Relaxed structures from a DFT study of these cases:
- MoCl5 adsorbed on a full inhibitor layer of isopropanol (bound by iPrOH → C3H7O* + ½ H2; 3.9 per nm²) on bare Mo(110)
- the reaction MoCl5 → MoCl4* + Cl* at a full inhibitor layer of isopropanol (bound by iPrOH → C3H7O* + ½ H2; 3.9 per nm²) on bare Mo(110)
- MoCl5 adsorbed on a full inhibitor layer of isopropanol (bound by iPrOH → C3H7O* + ½ H2; 3.9 per nm²), less one molecule per cell, on bare Mo(110)
- the reaction MoCl5 → MoCl4* + Cl* at a full inhibitor layer of isopropanol (bound by iPrOH → C3H7O* + ½ H2; 3.9 per nm²), less one molecule per cell, on bare Mo(110)

They can include metastable forms and reference structures, such as a clean host or a free molecule. Learned potentials proposed many of the starting structures, and made any amorphous part.

A slab (C15Cl5H35Mo89O5, net moment 2.9 μB), relaxed in r2SCAN+rVV10 with the first 44 atoms held:
149
Lattice="12.9631 0 0 -6.1003 11.8623 0 0 0 25" pbc="T T F"
Mo 6.482 0 6
Mo 9.15 0.539 6
Mo 11.819 1.078 6
Mo 1.525 1.618 6
Mo 4.194 2.157 6
Mo 6.863 2.696 6
Mo 9.532 3.235 6
Mo -0.762 3.774 6
Mo 1.906 4.314 6
Mo 4.575 4.853 6
Mo 7.244 5.392 6
Mo -3.05 5.931 6
Mo -0.381 6.47 6
Mo 2.288 7.01 6
Mo 4.957 7.549 6
Mo 7.625 8.088 6
Mo -2.669 8.627 6
Mo 0 9.166 6
Mo 2.669 9.706 6
Mo 5.338 10.245 6
Mo -4.957 10.784 6
Mo -2.288 11.323 6
Mo 0 0 8.223
Mo 2.669 0.539 8.223
Mo 5.338 1.078 8.223
Mo 8.007 1.618 8.223
Mo 10.676 2.157 8.223
Mo 0.381 2.696 8.223
Mo 3.05 3.235 8.223
Mo 5.719 3.774 8.223
Mo 8.388 4.314 8.223
Mo -1.906 4.853 8.223
Mo 0.763 5.392 8.223
Mo 3.431 5.931 8.223
Mo 6.1 6.47 8.223
Mo 8.769 7.01 8.223
Mo -1.525 7.549 8.223
Mo 1.144 8.088 8.223
Mo 3.813 8.627 8.223
Mo 6.482 9.166 8.223
Mo -3.813 9.706 8.223
Mo -1.144 10.245 8.223
Mo 1.525 10.784 8.223
Mo 4.194 11.323 8.223
Mo 9.143 0.534 10.424
Mo 1.514 1.625 10.426
Mo 4.187 2.131 10.439
Mo -0.405 6.465 10.433
Mo 4.94 7.552 10.426
Mo -2.665 8.635 10.447
Mo 11.809 1.066 10.463
Mo 6.876 2.693 10.452
Mo 9.532 3.223 10.476
Mo -0.763 3.788 10.465
Mo 1.907 4.313 10.474
Mo 4.578 4.842 10.48
Mo 7.246 5.392 10.475
Mo 9.896 5.912 10.475
Mo 2.274 6.98 10.458
Mo 7.617 8.064 10.45
Mo 0.003 9.153 10.468
Mo 2.665 9.717 10.468
Mo 5.334 10.247 10.469
Mo -4.961 10.786 10.464
Mo -2.295 11.323 10.461
Mo 0.374 11.843 10.49
Mo 3.787 8.545 12.549
Mo 0.098 0.023 12.595
Mo 2.663 0.509 12.619
Mo 5.351 1.118 12.589
Mo 7.96 1.594 12.64
Mo 10.626 2.11 12.577
Mo 0.367 2.619 12.555
Mo 2.971 3.231 12.617
Mo 5.654 3.689 12.554
Mo -1.82 4.836 12.642
Mo 3.501 5.985 12.633
Mo 6.052 6.487 12.644
Mo 8.796 7.053 12.613
Mo -1.585 7.474 12.584
Mo 1.051 8.088 12.601
Mo 6.411 9.155 12.622
Mo -3.825 9.613 12.561
Mo 1.632 10.837 12.64
Mo 8.305 4.33 12.691
Mo 0.77 5.446 12.673
Mo -1.217 10.161 12.72
Mo 4.184 11.292 12.668
O 2.395 4.811 14.041
O 7.666 6.02 14.048
O 5.875 10.76 14.028
O -1.845 11.85 14.028
O 0.562 9.673 14.071
Cl 7.741 2.925 14.811
Cl 11.173 3.321 14.751
H 1.806 8.638 15.305
H 0.348 0.75 15.364
C 0.946 9.306 15.446
H 1.361 2.917 15.513
C 2.577 4.699 15.494
C 7.624 6.099 15.507
H 5.772 7.176 15.491
H -0.457 7.662 15.526
H -3.077 10.053 15.499
C 6.141 10.746 15.471
C -1.847 11.83 15.488
H 5.158 1.922 15.644
H 3.547 4.202 15.611
H 9.684 5.41 15.624
H 3.401 6.689 15.625
H 7.218 8.2 15.626
H 7.051 10.145 15.573
H 2.043 11.158 15.592
H 3.381 1.908 15.73
H -3.445 7.122 15.694
H 4.749 9.119 15.711
H -3.965 11.573 15.715
H 11.608 0.898 15.839
H 7.152 5.174 15.837
H -0.928 11.311 15.753
C 12.503 0.29 15.944
C 6.767 7.256 15.938
C 4.29 1.377 16.022
H 0.506 4.393 16
C 9.031 6.202 16.04
H 1.663 6.57 15.985
C -3.045 11.044 15.967
C 1.457 3.861 16.06
C 2.63 6.078 16.104
C -0.184 8.55 16.106
H 4.096 10.733 16.068
H -1.07 9.179 16.213
C 4.97 10.091 16.158
C 1.426 10.513 16.222
H 0.622 11.119 16.636
Mo 9.443 3.449 16.7
H 12.783 0.287 17
H 6.664 7.247 17.026
H 4.349 1.361 17.113
H 1.645 3.631 17.11
H 9.04 6.186 17.129
H 0.121 8.226 17.104
H 2.039 10.181 17.061
H -3.002 10.916 17.051
H 2.852 6 17.171
H 5.181 9.952 17.221
Cl 9.474 1.212 17.261
Cl -1.779 4.236 18.042
Cl 7.649 3.942 18.124

A slab (C15H35Mo88O5), relaxed in r2SCAN+rVV10 with the first 44 atoms held:
143
Lattice="12.9631 0 0 -6.1003 11.8623 0 0 0 25" pbc="T T F"
Mo 6.482 0 6
Mo 9.15 0.539 6
Mo 11.819 1.078 6
Mo 1.525 1.618 6
Mo 4.194 2.157 6
Mo 6.863 2.696 6
Mo 9.532 3.235 6
Mo -0.762 3.774 6
Mo 1.906 4.314 6
Mo 4.575 4.853 6
Mo 7.244 5.392 6
Mo -3.05 5.931 6
Mo -0.381 6.47 6
Mo 2.288 7.01 6
Mo 4.957 7.549 6
Mo 7.625 8.088 6
Mo -2.669 8.627 6
Mo 0 9.166 6
Mo 2.669 9.706 6
Mo 5.338 10.245 6
Mo -4.957 10.784 6
Mo -2.288 11.323 6
Mo 0 0 8.223
Mo 2.669 0.539 8.223
Mo 5.338 1.078 8.223
Mo 8.007 1.618 8.223
Mo 10.676 2.157 8.223
Mo 0.381 2.696 8.223
Mo 3.05 3.235 8.223
Mo 5.719 3.774 8.223
Mo 8.388 4.314 8.223
Mo -1.906 4.853 8.223
Mo 0.763 5.392 8.223
Mo 3.431 5.931 8.223
Mo 6.1 6.47 8.223
Mo 8.769 7.01 8.223
Mo -1.525 7.549 8.223
Mo 1.144 8.088 8.223
Mo 3.813 8.627 8.223
Mo 6.482 9.166 8.223
Mo -3.813 9.706 8.223
Mo -1.144 10.245 8.223
Mo 1.525 10.784 8.223
Mo 4.194 11.323 8.223
Mo 9.138 0.544 10.428
Mo 1.515 1.619 10.429
Mo 6.869 2.695 10.444
Mo 9.537 3.218 10.446
Mo -0.396 6.467 10.433
Mo 4.938 7.554 10.429
Mo 11.815 1.067 10.464
Mo 4.189 2.129 10.453
Mo -0.757 3.784 10.461
Mo 1.908 4.31 10.474
Mo 4.574 4.853 10.472
Mo 7.243 5.391 10.466
Mo 9.904 5.918 10.465
Mo 2.272 6.984 10.461
Mo 7.614 8.059 10.451
Mo -2.673 8.633 10.453
Mo 0.001 9.153 10.475
Mo 2.664 9.715 10.471
Mo 5.337 10.246 10.465
Mo -4.963 10.782 10.465
Mo -2.296 11.321 10.469
Mo 0.366 11.843 10.5
Mo 0.087 0.037 12.625
Mo 2.651 0.529 12.635
Mo 5.387 1.136 12.613
Mo 8.006 1.624 12.601
Mo 10.65 2.16 12.579
Mo 0.323 2.603 12.589
Mo 2.964 3.225 12.606
Mo 5.682 3.692 12.565
Mo 8.329 4.287 12.628
Mo -1.863 4.831 12.593
Mo 3.503 5.973 12.632
Mo 8.804 7.025 12.629
Mo -1.587 7.48 12.588
Mo 1.04 8.097 12.61
Mo 3.787 8.531 12.56
Mo 6.408 9.138 12.621
Mo -3.825 9.604 12.558
Mo 1.632 10.835 12.632
Mo 0.732 5.429 12.666
Mo 6.071 6.48 12.665
Mo -1.225 10.165 12.736
Mo 4.168 11.304 12.659
O 4.257 0.006 14.048
O 2.37 4.808 14.039
O 7.71 5.858 14.046
O 5.831 10.739 14.039
O 0.59 9.697 14.103
H 1.853 8.751 15.386
H 1.382 2.845 15.492
C 2.484 4.702 15.484
C 7.843 5.748 15.493
H 5.253 8.629 15.511
C 0.988 9.422 15.477
H -3.352 10.247 15.497
C 5.941 10.675 15.487
C -1.916 11.859 15.497
H 2.033 0.005 15.607
H 6.366 4.182 15.572
H 9.099 7.492 15.643
H -0.42 7.797 15.632
H 2.206 11.197 15.56
H 12.411 0.93 15.671
H 5.343 1.804 15.677
H 3.59 2.048 15.697
H 3.462 4.237 15.661
H 8.685 5.063 15.651
H 3.252 6.707 15.668
H 6.986 10.404 15.684
H 10.712 0.472 15.827
H 0.398 4.283 15.81
H 3.985 9.834 15.767
H -1.095 11.221 15.818
H 5.723 5.812 15.859
H 1.499 6.558 15.892
H 7.371 7.815 15.864
C -3.228 11.244 15.935
C 4.395 1.393 16.035
C 1.37 3.817 15.999
C 6.571 5.146 16.049
C 5.023 9.584 15.996
C 11.735 0.172 16.076
C 2.461 6.084 16.095
C 8.173 7.104 16.077
C -0.127 8.689 16.195
C 1.46 10.685 16.175
H -1.014 9.313 16.314
H 0.653 11.391 16.368
H -3.255 11.153 17.025
H 4.402 1.375 17.128
H 1.481 3.652 17.074
H 6.666 4.989 17.126
H 5.129 9.468 17.078
H 1.917 10.419 17.132
H 11.84 0.143 17.163
H 2.601 6.018 17.177
H 8.297 7.022 17.159
H 0.211 8.379 17.187

A slab (C15H35Mo88O5), relaxed in r2SCAN+rVV10 with the first 44 atoms held:
143
Lattice="12.9631 0 0 -6.1003 11.8623 0 0 0 25" pbc="T T F"
Mo 6.482 0 6
Mo 9.15 0.539 6
Mo 11.819 1.078 6
Mo 1.525 1.618 6
Mo 4.194 2.157 6
Mo 6.863 2.696 6
Mo 9.532 3.235 6
Mo -0.762 3.774 6
Mo 1.906 4.314 6
Mo 4.575 4.853 6
Mo 7.244 5.392 6
Mo -3.05 5.931 6
Mo -0.381 6.47 6
Mo 2.288 7.01 6
Mo 4.957 7.549 6
Mo 7.625 8.088 6
Mo -2.669 8.627 6
Mo 0 9.166 6
Mo 2.669 9.706 6
Mo 5.338 10.245 6
Mo -4.957 10.784 6
Mo -2.288 11.323 6
Mo 0 0 8.223
Mo 2.669 0.539 8.223
Mo 5.338 1.078 8.223
Mo 8.007 1.618 8.223
Mo 10.676 2.157 8.223
Mo 0.381 2.696 8.223
Mo 3.05 3.235 8.223
Mo 5.719 3.774 8.223
Mo 8.388 4.314 8.223
Mo -1.906 4.853 8.223
Mo 0.763 5.392 8.223
Mo 3.431 5.931 8.223
Mo 6.1 6.47 8.223
Mo 8.769 7.01 8.223
Mo -1.525 7.549 8.223
Mo 1.144 8.088 8.223
Mo 3.813 8.627 8.223
Mo 6.482 9.166 8.223
Mo -3.813 9.706 8.223
Mo -1.144 10.245 8.223
Mo 1.525 10.784 8.223
Mo 4.194 11.323 8.223
Mo 9.134 0.544 10.427
Mo 1.515 1.622 10.43
Mo 6.858 2.701 10.438
Mo 4.568 4.844 10.449
Mo -3.04 5.923 10.435
Mo 2.296 6.997 10.448
Mo 11.816 1.07 10.462
Mo 4.191 2.135 10.458
Mo 9.528 3.232 10.464
Mo -0.764 3.779 10.452
Mo 1.906 4.316 10.47
Mo 7.248 5.4 10.458
Mo -0.392 6.476 10.466
Mo 4.971 7.558 10.472
Mo 7.626 8.067 10.453
Mo -2.66 8.629 10.469
Mo 0.001 9.149 10.471
Mo 2.673 9.709 10.453
Mo 5.341 10.254 10.478
Mo -4.962 10.781 10.469
Mo -2.287 11.34 10.459
Mo 0.365 11.855 10.487
Mo -3.83 9.691 12.537
Mo 0.097 0.029 12.628
Mo 5.413 1.123 12.626
Mo 8.006 1.599 12.615
Mo 10.679 2.154 12.568
Mo 0.329 2.618 12.596
Mo 3.004 3.241 12.594
Mo 5.749 3.768 12.57
Mo 8.387 4.285 12.556
Mo -1.873 4.868 12.613
Mo 0.728 5.332 12.62
Mo 3.47 5.984 12.635
Mo 6.026 6.413 12.635
Mo 8.746 7.056 12.638
Mo -1.615 7.499 12.627
Mo 1.109 8.153 12.623
Mo 3.691 8.555 12.579
Mo 1.643 10.862 12.577
Mo 2.679 0.545 12.655
Mo 6.509 9.153 12.735
Mo -1.185 10.252 12.728
Mo 4.205 11.296 12.655
O 4.291 0.046 14.1
O 2.4 4.814 14.06
O -0.471 8.558 14.087
O 5.793 10.823 14.072
O 7.162 7.362 14.153
H 5.945 5.33 15.439
H 8.256 6.189 15.416
H -0.018 7.125 15.44
H 1.632 2.755 15.487
C 2.618 4.669 15.487
C 7.423 6.898 15.512
C -0.324 8.178 15.481
C 5.781 10.907 15.525
C 4.298 0.099 15.552
H 10.724 0.862 15.631
H -0.49 1.121 15.557
H 5.828 1.621 15.643
H 3.629 4.251 15.575
H 3.172 6.746 15.623
H 1.713 8.866 15.575
H 4.793 8.989 15.609
H -3.579 10.739 15.624
H 4.169 2.235 15.682
H -2.376 7.604 15.678
H 2.217 0.607 15.767
H -4.424 8.706 15.826
H 3.711 10.382 15.759
H 6.769 10.555 15.837
H 0.587 4.116 15.924
H -1.117 11.17 15.868
C 11.692 0.478 15.97
C 4.822 1.433 16.03
C 1.594 3.701 16.036
C 4.692 9.99 16.041
C 6.22 6.177 16.076
H 5.367 6.854 16.143
C 0.771 9.011 16.111
H 0.529 10.076 16.069
C -3.199 11.667 16.058
C 2.579 6.013 16.176
H 1.555 6.379 16.244
C -1.656 8.249 16.187
H -2.049 9.266 16.199
C 7.841 8.071 16.372
H 6.973 8.661 16.664
H 11.728 0.529 17.061
H 4.853 1.449 17.123
H 1.781 3.502 17.094
H 6.451 5.803 17.077
H 4.74 9.91 17.13
H -3.2 11.577 17.147
H 2.98 5.923 17.188
H -1.547 7.907 17.219
H 0.912 8.726 17.156
H 8.334 7.716 17.279

A slab (C15Cl5H35Mo89O5), relaxed in r2SCAN+rVV10 with the first 44 atoms held:
149
Lattice="12.9631 0 0 -6.1003 11.8623 0 0 0 25" pbc="T T F"
Mo 6.482 0 6
Mo 9.15 0.539 6
Mo 11.819 1.078 6
Mo 1.525 1.618 6
Mo 4.194 2.157 6
Mo 6.863 2.696 6
Mo 9.532 3.235 6
Mo -0.762 3.774 6
Mo 1.906 4.314 6
Mo 4.575 4.853 6
Mo 7.244 5.392 6
Mo -3.05 5.931 6
Mo -0.381 6.47 6
Mo 2.288 7.01 6
Mo 4.957 7.549 6
Mo 7.625 8.088 6
Mo -2.669 8.627 6
Mo 0 9.166 6
Mo 2.669 9.706 6
Mo 5.338 10.245 6
Mo -4.957 10.784 6
Mo -2.288 11.323 6
Mo 0 0 8.223
Mo 2.669 0.539 8.223
Mo 5.338 1.078 8.223
Mo 8.007 1.618 8.223
Mo 10.676 2.157 8.223
Mo 0.381 2.696 8.223
Mo 3.05 3.235 8.223
Mo 5.719 3.774 8.223
Mo 8.388 4.314 8.223
Mo -1.906 4.853 8.223
Mo 0.763 5.392 8.223
Mo 3.431 5.931 8.223
Mo 6.1 6.47 8.223
Mo 8.769 7.01 8.223
Mo -1.525 7.549 8.223
Mo 1.144 8.088 8.223
Mo 3.813 8.627 8.223
Mo 6.482 9.166 8.223
Mo -3.813 9.706 8.223
Mo -1.144 10.245 8.223
Mo 1.525 10.784 8.223
Mo 4.194 11.323 8.223
Mo 9.145 0.534 10.432
Mo 11.843 1.056 10.42
Mo 1.531 1.612 10.421
Mo 4.181 2.135 10.432
Mo 6.857 2.713 10.402
Mo 9.895 5.93 10.443
Mo -2.663 8.623 10.44
Mo -2.296 11.317 10.444
Mo 9.519 3.246 10.465
Mo -0.756 3.776 10.464
Mo 1.897 4.305 10.492
Mo 4.574 4.855 10.459
Mo 7.232 5.416 10.478
Mo -0.391 6.452 10.465
Mo 2.283 6.989 10.452
Mo 4.964 7.576 10.461
Mo 7.605 8.073 10.503
Mo 0.013 9.156 10.484
Mo 2.67 9.71 10.466
Mo 5.329 10.266 10.472
Mo -4.964 10.772 10.476
Mo 0.367 11.832 10.492
Mo 5.338 1.144 12.55
Mo 5.65 3.706 12.542
Mo -1.593 7.541 12.543
Mo -3.748 9.71 12.546
Mo 0.123 0.061 12.612
Mo 2.681 0.524 12.645
Mo 7.95 1.582 12.614
Mo 10.659 2.083 12.578
Mo 0.326 2.634 12.624
Mo 2.965 3.255 12.618
Mo 8.367 4.221 12.63
Mo 3.464 6.003 12.591
Mo 8.779 7.086 12.641
Mo 1.111 8.078 12.623
Mo 3.792 8.541 12.568
Mo 4.24 11.24 12.638
Mo -1.883 4.8 12.698
Mo 0.768 5.468 12.713
Mo 6.057 6.451 12.748
Mo -1.248 10.215 12.733
Mo 1.652 10.783 12.685
Mo 6.418 9.127 12.752
O 4.371 0.076 14.09
O 2.551 4.798 14.1
O 0.403 9.652 14.082
O 5.885 10.89 14.089
O 7.209 7.598 14.166
Mo 9.32 2.732 14.514
Cl -0.29 4.241 14.566
Cl 6.089 4.748 14.703
Cl 9.54 5.185 14.698
Cl 8.059 0.6 14.903
H -1.306 7.747 15.048
H 1.125 7.936 14.957
H 0.639 0.82 15.261
C 0.557 8.831 15.282
H 5.886 1.913 15.417
C 4.595 0.18 15.526
C 2.836 4.789 15.544
C 6.063 11.097 15.531
H 11.948 1.382 15.588
H 4.171 2.277 15.609
H 2.102 2.749 15.625
H 3.918 4.661 15.594
H 2.935 6.943 15.632
C 7.366 7.398 15.609
H -3.534 8.001 15.557
H 7.632 6.35 15.721
H -0.661 11.378 15.73
C -0.275 0.619 15.829
H 5.239 7.158 15.821
C -0.785 8.366 15.792
H 6.817 10.36 15.813
H -3.069 10.601 15.835
C 4.965 1.595 15.902
H 2.313 9.891 15.901
H 4.319 9.895 15.868
H -4.649 9.302 15.981
H 2.542 0.414 16.113
C 8.516 8.238 16.106
H -1.425 9.209 16.053
H 4.063 11.645 16.075
C 2.464 6.112 16.164
H 1.379 6.241 16.155
C 4.759 10.823 16.235
C -2.745 11.56 16.241
C 2.174 3.627 16.271
C 6.069 7.633 16.346
C 1.381 9.535 16.331
H 5.85 8.688 16.465
H 1.174 3.872 16.626
H -0.645 7.746 16.682
H 0.85 10.387 16.76
H -0.051 0.696 16.897
Cl 9.856 2.653 16.875
H 5.112 1.664 16.984
H 2.786 3.364 17.137
H 1.612 8.833 17.135
H 2.802 6.127 17.204
H 8.687 8.042 17.168
H 6.143 7.187 17.341
H 4.923 10.731 17.312
H -2.551 11.445 17.31

A slab (C15Cl5H35Mo89O5), relaxed in r2SCAN+rVV10 with the first 44 atoms held:
149
Lattice="12.9631 0 0 -6.1003 11.8623 0 0 0 25" pbc="T T F"
Mo 6.482 0 6
Mo 9.15 0.539 6
Mo 11.819 1.078 6
Mo 1.525 1.618 6
Mo 4.194 2.157 6
Mo 6.863 2.696 6
Mo 9.532 3.235 6
Mo -0.762 3.774 6
Mo 1.906 4.314 6
Mo 4.575 4.853 6
Mo 7.244 5.392 6
Mo -3.05 5.931 6
Mo -0.381 6.47 6
Mo 2.288 7.01 6
Mo 4.957 7.549 6
Mo 7.625 8.088 6
Mo -2.669 8.627 6
Mo 0 9.166 6
Mo 2.669 9.706 6
Mo 5.338 10.245 6
Mo -4.957 10.784 6
Mo -2.288 11.323 6
Mo 0 0 8.223
Mo 2.669 0.539 8.223
Mo 5.338 1.078 8.223
Mo 8.007 1.618 8.223
Mo 10.676 2.157 8.223
Mo 0.381 2.696 8.223
Mo 3.05 3.235 8.223
Mo 5.719 3.774 8.223
Mo 8.388 4.314 8.223
Mo -1.906 4.853 8.223
Mo 0.763 5.392 8.223
Mo 3.431 5.931 8.223
Mo 6.1 6.47 8.223
Mo 8.769 7.01 8.223
Mo -1.525 7.549 8.223
Mo 1.144 8.088 8.223
Mo 3.813 8.627 8.223
Mo 6.482 9.166 8.223
Mo -3.813 9.706 8.223
Mo -1.144 10.245 8.223
Mo 1.525 10.784 8.223
Mo 4.194 11.323 8.223
Mo 9.168 0.544 10.423
Mo 11.817 1.091 10.44
Mo 1.508 1.639 10.433
Mo 4.21 2.158 10.443
Mo 6.878 2.673 10.445
Mo 9.523 3.211 10.43
Mo -0.783 3.777 10.439
Mo 2.281 7.009 10.424
Mo -2.663 8.621 10.43
Mo -2.292 11.328 10.438
Mo 1.885 4.343 10.452
Mo 4.577 4.853 10.479
Mo 7.233 5.399 10.479
Mo 9.9 5.918 10.456
Mo -0.383 6.489 10.482
Mo 4.96 7.552 10.498
Mo 7.634 8.087 10.482
Mo -0.005 9.165 10.473
Mo 2.672 9.703 10.484
Mo 5.358 10.251 10.492
Mo -4.953 10.773 10.46
Mo 0.405 11.835 10.461
Mo 2.809 0.561 12.546
Mo 0.117 0.037 12.594
Mo 5.434 1.069 12.644
Mo 8.021 1.693 12.647
Mo 10.684 2.117 12.558
Mo 2.964 3.276 12.568
Mo 5.644 3.713 12.625
Mo 8.352 4.309 12.6
Mo -1.869 4.817 12.571
Mo 0.679 5.387 12.583
Mo 8.803 7.028 12.632
Mo -1.65 7.493 12.571
Mo 3.806 8.633 12.585
Mo -3.864 9.711 12.638
Mo -1.231 10.199 12.646
Mo 1.565 10.797 12.56
Mo 4.22 11.343 12.634
Mo 0.385 2.61 12.668
Mo 3.368 6.057 12.741
Mo 6.09 6.523 12.709
Mo 1.236 8.05 12.687
Mo 6.437 9.132 12.79
O 0.398 9.624 14.001
O 7.994 5.756 14.13
O 4.736 9.783 14.108
O -5.378 10.488 14.146
O 1.72 6.311 14.235
Mo 4.318 2.462 14.593
Cl 4.934 5.217 14.615
Cl 4.122 0.023 14.709
Cl 1.757 2.653 14.816
Cl 6.821 1.751 14.879
H -0.866 7.467 14.953
H 1.74 0.095 15.087
H 3.369 8.685 15.163
H 12.196 0.468 15.334
H -0.172 4.806 15.321
H 9.539 5.165 15.334
H -3.533 7.629 15.291
H -1.784 8.96 15.305
C 0.322 9.236 15.412
C 4.179 9.393 15.402
H 2.85 11.069 15.382
C -5.037 11.172 15.413
H 2.385 4.829 15.459
C 8.572 5.672 15.476
C 1.779 5.721 15.588
C -0.905 8.374 15.58
H 1.23 8.653 15.57
H 5.531 7.753 15.704
H -3.5 9.736 15.854
H 7.439 3.898 15.986
C 8.79 7.07 15.98
H 7.832 7.585 16.047
H 0.87 11.249 16.041
C 12.859 0.007 16.073
C 0.421 5.293 16.102
C 3.561 10.598 16.067
H 3.48 6.888 16.204
C 5.232 8.674 16.209
H 6.114 9.298 16.322
H 4.299 11.347 16.337
C 7.7 4.865 16.407
C -4.286 10.283 16.371
C 0.292 10.398 16.39
H -0.148 6.126 16.509
C 2.509 6.591 16.585
H -1.021 8.054 16.617
H -0.722 10.737 16.589
H 0.299 0.811 16.694
H 6.78 5.398 16.653
H 6.189 11.207 16.718
H 0.575 4.565 16.901
H 1.942 7.474 16.888
H 8.031 9.569 16.88
Cl 4.345 2.812 16.985
H 9.257 7.061 16.968
H 3.03 10.291 16.969
H -3.817 10.917 17.127
H 4.851 8.424 17.201
H 8.247 4.69 17.337
H 0.719 10.06 17.337
H 2.685 5.986 17.479

A slab (C15Cl5H35Mo89O5), relaxed in r2SCAN+rVV10 with the first 44 atoms held:
149
Lattice="12.9631 0 0 -6.1003 11.8623 0 0 0 25" pbc="T T F"
Mo 6.482 0 6
Mo 9.15 0.539 6
Mo 11.819 1.078 6
Mo 1.525 1.618 6
Mo 4.194 2.157 6
Mo 6.863 2.696 6
Mo 9.532 3.235 6
Mo -0.762 3.774 6
Mo 1.906 4.314 6
Mo 4.575 4.853 6
Mo 7.244 5.392 6
Mo -3.05 5.931 6
Mo -0.381 6.47 6
Mo 2.288 7.01 6
Mo 4.957 7.549 6
Mo 7.625 8.088 6
Mo -2.669 8.627 6
Mo 0 9.166 6
Mo 2.669 9.706 6
Mo 5.338 10.245 6
Mo -4.957 10.784 6
Mo -2.288 11.323 6
Mo 0 0 8.223
Mo 2.669 0.539 8.223
Mo 5.338 1.078 8.223
Mo 8.007 1.618 8.223
Mo 10.676 2.157 8.223
Mo 0.381 2.696 8.223
Mo 3.05 3.235 8.223
Mo 5.719 3.774 8.223
Mo 8.388 4.314 8.223
Mo -1.906 4.853 8.223
Mo 0.763 5.392 8.223
Mo 3.431 5.931 8.223
Mo 6.1 6.47 8.223
Mo 8.769 7.01 8.223
Mo -1.525 7.549 8.223
Mo 1.144 8.088 8.223
Mo 3.813 8.627 8.223
Mo 6.482 9.166 8.223
Mo -3.813 9.706 8.223
Mo -1.144 10.245 8.223
Mo 1.525 10.784 8.223
Mo 4.194 11.323 8.223
Mo 9.156 0.551 10.433
Mo 11.818 1.097 10.436
Mo 1.508 1.641 10.431
Mo 4.2 2.174 10.428
Mo 9.518 3.217 10.437
Mo -0.787 3.777 10.435
Mo 2.311 6.981 10.429
Mo 0.02 9.142 10.431
Mo -2.291 11.329 10.434
Mo 0.414 11.828 10.437
Mo 6.874 2.685 10.461
Mo 1.883 4.331 10.452
Mo 4.586 4.846 10.467
Mo 7.231 5.388 10.483
Mo 9.894 5.927 10.456
Mo -0.385 6.481 10.479
Mo 4.969 7.561 10.473
Mo 7.637 8.097 10.507
Mo -2.659 8.632 10.457
Mo 2.677 9.699 10.479
Mo 5.358 10.259 10.499
Mo -4.95 10.767 10.486
Mo 0.097 0.048 12.612
Mo 2.784 0.626 12.555
Mo 5.462 1.05 12.562
Mo 10.684 2.124 12.562
Mo 3.02 3.258 12.611
Mo 8.323 4.288 12.615
Mo -1.881 4.823 12.561
Mo 0.708 5.385 12.567
Mo 3.415 6.044 12.632
Mo 8.787 7.058 12.639
Mo -1.644 7.463 12.61
Mo 3.821 8.635 12.574
Mo -1.148 10.175 12.606
Mo 1.557 10.779 12.559
Mo 4.207 11.359 12.622
Mo 8.036 1.701 12.67
Mo 0.384 2.624 12.658
Mo 5.58 3.765 12.69
Mo 6.058 6.484 12.671
Mo 1.168 8.093 12.659
Mo -3.861 9.737 12.733
Mo 6.433 9.185 12.798
O 7.898 5.799 14.092
O 0.379 9.548 14.071
O 4.648 9.832 14.113
O 1.826 6.292 14.155
O 7.463 10.546 14.199
Cl -2.409 11.107 14.535
Mo 4.222 1.827 14.633
Cl 6.714 1.143 14.813
Cl 1.766 2.523 14.807
H -0.912 7.253 14.764
H -1.949 8.689 15.146
H 3.146 8.9 15.149
Cl 5.217 4.018 15.152
H 9.497 3.979 15.301
H 2.491 4.717 15.256
H 2.596 11.228 15.265
H -4.396 11.796 15.342
H 12.286 0.674 15.421
H -0.056 4.922 15.43
H 9.379 6.443 15.36
C -1.055 8.133 15.427
C 0.171 9.025 15.431
C 3.975 9.584 15.39
C 1.985 5.655 15.471
C 8.448 5.863 15.455
C -5.185 11.08 15.547
H 1.059 8.414 15.618
H 3.833 6.656 15.822
H 5.299 7.985 15.849
H 7.241 7.562 15.873
H -4.054 9.274 15.901
C 3.401 10.878 15.914
H 4.15 11.666 15.945
H 7.869 3.861 16.004
C 8.772 4.475 15.955
C 0.661 5.354 16.136
C 12.781 0.05 16.172
C 7.473 6.603 16.329
C 4.924 8.888 16.322
C 2.905 6.454 16.352
H -1.233 7.714 16.42
H 0.862 10.827 16.419
H 6.553 6.027 16.453
C -4.621 10.016 16.467
C 0.072 10.091 16.503
H -0.879 10.619 16.495
H 0.228 6.244 16.59
H 5.767 9.523 16.559
H 2.458 7.394 16.683
H 5.938 11.336 16.712
H 0.301 0.722 16.887
H 0.832 4.62 16.927
H 3.002 10.732 16.92
Cl 4.007 1.36 17.012
H 9.205 4.542 16.956
H 7.579 9.495 17.042
H 3.149 5.863 17.237
H -3.936 10.5 17.169
H 7.908 6.784 17.314
H 4.423 8.614 17.251
H 0.169 9.595 17.473
